Relaxed surfaces of Hf2Ti2N3 (C2/m)

Miller indices refer to the conventional cell with roughly a = 10.5 Å, b = 3.1 Å, c = 5.3 Å, beta = 104.9°. A slab's termination, or an adsorbate's site, needn't be the most stable one. Unless it was free, the lattice is the bulk crystal's, which may come from another functional.

A (31-1) slab (8 Hf, 12 N and 8 Ti atoms), relaxed in r2SCAN:
28
Lattice="6.1324 0 0 2.5093 6.0712 0 0 0 22.098" pbc="T T F"
N 0.025 0.006 7.614
Ti 1.221 1.677 7.613
N 2.783 3.007 7.63
N 5.851 3.065 7.567
Hf 4.25 4.609 7.737
Hf 4.426 1.444 7.754
Ti 7.395 4.44 7.894
Ti 5.807 3.097 9.76
Hf 0.207 0.113 9.947
N 4.52 1.47 9.902
N 4.224 4.517 9.864
N 7.349 4.517 9.941
Hf 2.717 2.853 9.959
Ti 5.764 5.931 10.097
Ti 4.196 4.561 12
Hf 4.733 1.568 12.139
N 2.93 2.952 12.196
Hf 7.243 4.309 12.151
N 2.61 5.975 12.157
N 5.735 5.976 12.234
Ti 1.643 1.324 12.338
Ti 2.564 6.053 14.204
Hf 3.024 2.977 14.344
Hf 5.71 5.884 14.361
N 1.599 1.357 14.531
N 4.667 1.414 14.468
Ti 6.229 2.744 14.485
N 7.425 4.416 14.484

A (31-1) slab with O added as an adsorbate (8 Hf, 12 N, 1 O and 8 Ti atoms), relaxed in r2SCAN with the first 14 atoms held:
29
Lattice="6.1324 0 0 2.5093 6.0712 0 0 0 22.098" pbc="T T F"
N 5.851 3.065 6.317
N 0.025 0.006 6.364
Ti 1.221 1.677 6.363
N 2.783 3.007 6.38
Hf 4.426 1.444 6.504
Hf 4.25 4.609 6.487
Ti 7.395 4.44 6.644
Ti 5.807 3.097 8.51
N 4.224 4.517 8.614
Hf 0.207 0.113 8.697
N 4.52 1.47 8.652
Hf 2.717 2.853 8.709
N 7.349 4.517 8.691
Ti 5.764 5.931 8.847
Ti 4.185 4.575 10.746
Hf 4.737 1.572 10.894
Hf 7.246 4.293 10.92
N 2.615 5.985 10.899
N 2.935 2.946 10.977
N 5.75 5.972 10.989
Ti 1.683 1.319 11.102
Ti 0.051 0.017 12.909
N 4.694 1.365 13.158
Hf 3.207 3.034 13.166
N 7.526 4.414 13.201
Hf 5.636 5.74 13.164
N 1.644 1.334 13.302
Ti 6.253 2.783 13.32
O 4.828 4.029 14.167

A (31-1) slab with O added as an adsorbate (8 Hf, 12 N, 1 O and 8 Ti atoms), relaxed in r2SCAN with the first 14 atoms held:
29
Lattice="6.1324 0 0 2.5093 6.0712 0 0 0 22.098" pbc="T T F"
N 5.851 3.065 6.317
N 0.025 0.006 6.364
Ti 1.221 1.677 6.363
N 2.783 3.007 6.38
Hf 4.426 1.444 6.504
Hf 4.25 4.609 6.487
Ti 7.395 4.44 6.644
Ti 5.807 3.097 8.51
N 4.224 4.517 8.614
Hf 0.207 0.113 8.697
N 4.52 1.47 8.652
Hf 2.717 2.853 8.709
N 7.349 4.517 8.691
Ti 5.764 5.931 8.847
Ti 4.178 4.565 10.711
Hf 4.747 1.553 10.913
Hf 7.231 4.3 10.909
N 2.612 5.966 10.909
N 2.933 2.94 10.95
N 5.754 5.974 10.98
Ti 1.657 1.321 11.09
Ti 2.659 5.979 12.999
Hf 3.106 3.063 13.116
Hf 5.659 5.844 13.13
N 4.693 1.399 13.231
Ti 6.288 2.681 13.234
N 7.387 4.386 13.208
N 1.653 1.399 13.252
O 4.104 4.678 14.016
